Relaxed structures: Fd-3m Si(110) on F-43m SiGe(110)

1 cell of Si(110) on 1 of SiGe(110), with [1-10] along [1-10]; the film is strained by +1.8% and +1.8% in the plane and −0.9% along its normal. The learned potential PET-MAD placed the film on the substrate, for up to three pairs of terminations. DFT then relaxed up to 6 Å on each side of the interface, with the rest of the substrate held and the rest of the film rigid, and the same atoms of each slab alone.

The interface (Ge12H4Si36), relaxed in r2SCAN+rVV10:
52
Lattice="3.9106 0 0 0 5.5305 0 0 0 60.48" pbc="T T F"
H 0.014 0.519 6.891
H 1.962 3.64 6.861
Si 0.007 1.399 8.098
Ge 1.963 2.748 8.113
Ge 0.007 0.002 10.033
Si 1.961 4.153 10.033
Si 0.003 1.384 11.986
Ge 1.959 2.767 11.988
Ge 0 0 13.942
Si 1.955 4.148 13.942
Si 0 1.383 15.897
Ge 1.955 2.765 15.897
Ge 0 0 17.852
Si 1.955 4.148 17.852
Si 0 1.383 19.808
Ge 1.955 2.765 19.808
Ge 0 0 21.763
Si 1.955 4.148 21.763
Si 0 1.383 23.718
Ge 1.955 2.765 23.718
Si 1.952 4.144 25.675
Ge 3.907 5.528 25.671
Si 3.905 1.375 27.627
Ge 1.949 2.762 27.632
Si 1.946 4.134 29.598
Ge 3.901 5.529 29.586
Si 3.899 1.413 31.529
Si 1.944 2.768 31.517
Si 3.897 0.006 33.423
Si 1.942 4.173 33.418
Si 3.896 1.405 35.329
Si 1.94 2.772 35.325
Si 3.897 0.005 37.236
Si 1.94 4.171 37.235
Si 3.896 1.406 39.139
Si 1.941 2.77 39.14
Si 3.897 0.005 41.043
Si 1.94 4.171 41.042
Si 3.896 1.406 42.946
Si 1.941 2.77 42.947
Si 1.94 4.171 44.85
Si 3.897 0.005 44.851
Si 3.896 1.406 46.754
Si 1.941 2.77 46.754
Si 1.944 4.176 48.649
Si 3.901 0.006 48.651
Si 3.902 1.419 50.543
Si 1.948 2.77 50.545
Si 1.95 4.2 52.411
Si 3.907 5.523 52.41
H 3.907 0.821 53.655
H 1.955 3.37 53.655

The strained slab of Fd-3m Si(110) alone (H2Si24), relaxed in r2SCAN+rVV10:
26
Lattice="3.9106 0 0 0 5.5305 0 0 0 35.84" pbc="T T F"
Si 1.932 2.855 6.791
Si 3.887 1.749 7.444
Si 1.932 4.132 8.786
Si 3.888 5.452 8.828
Si 3.888 1.405 10.714
Si 1.932 2.768 10.71
Si 1.931 4.16 12.622
Si 3.887 5.525 12.623
Si 3.887 1.395 14.526
Si 1.932 2.76 14.527
Si 1.931 4.16 16.429
Si 3.887 5.525 16.43
Si 3.887 1.395 18.333
Si 1.932 2.76 18.334
Si 1.931 4.16 20.237
Si 3.887 5.525 20.238
Si 3.887 1.395 22.14
Si 1.932 2.76 22.141
Si 1.935 4.165 24.036
Si 3.891 5.526 24.038
Si 3.893 1.408 25.93
Si 1.939 2.76 25.932
Si 1.941 4.189 27.798
Si 3.898 5.513 27.797
H 3.898 0.811 29.042
H 1.945 3.359 29.042
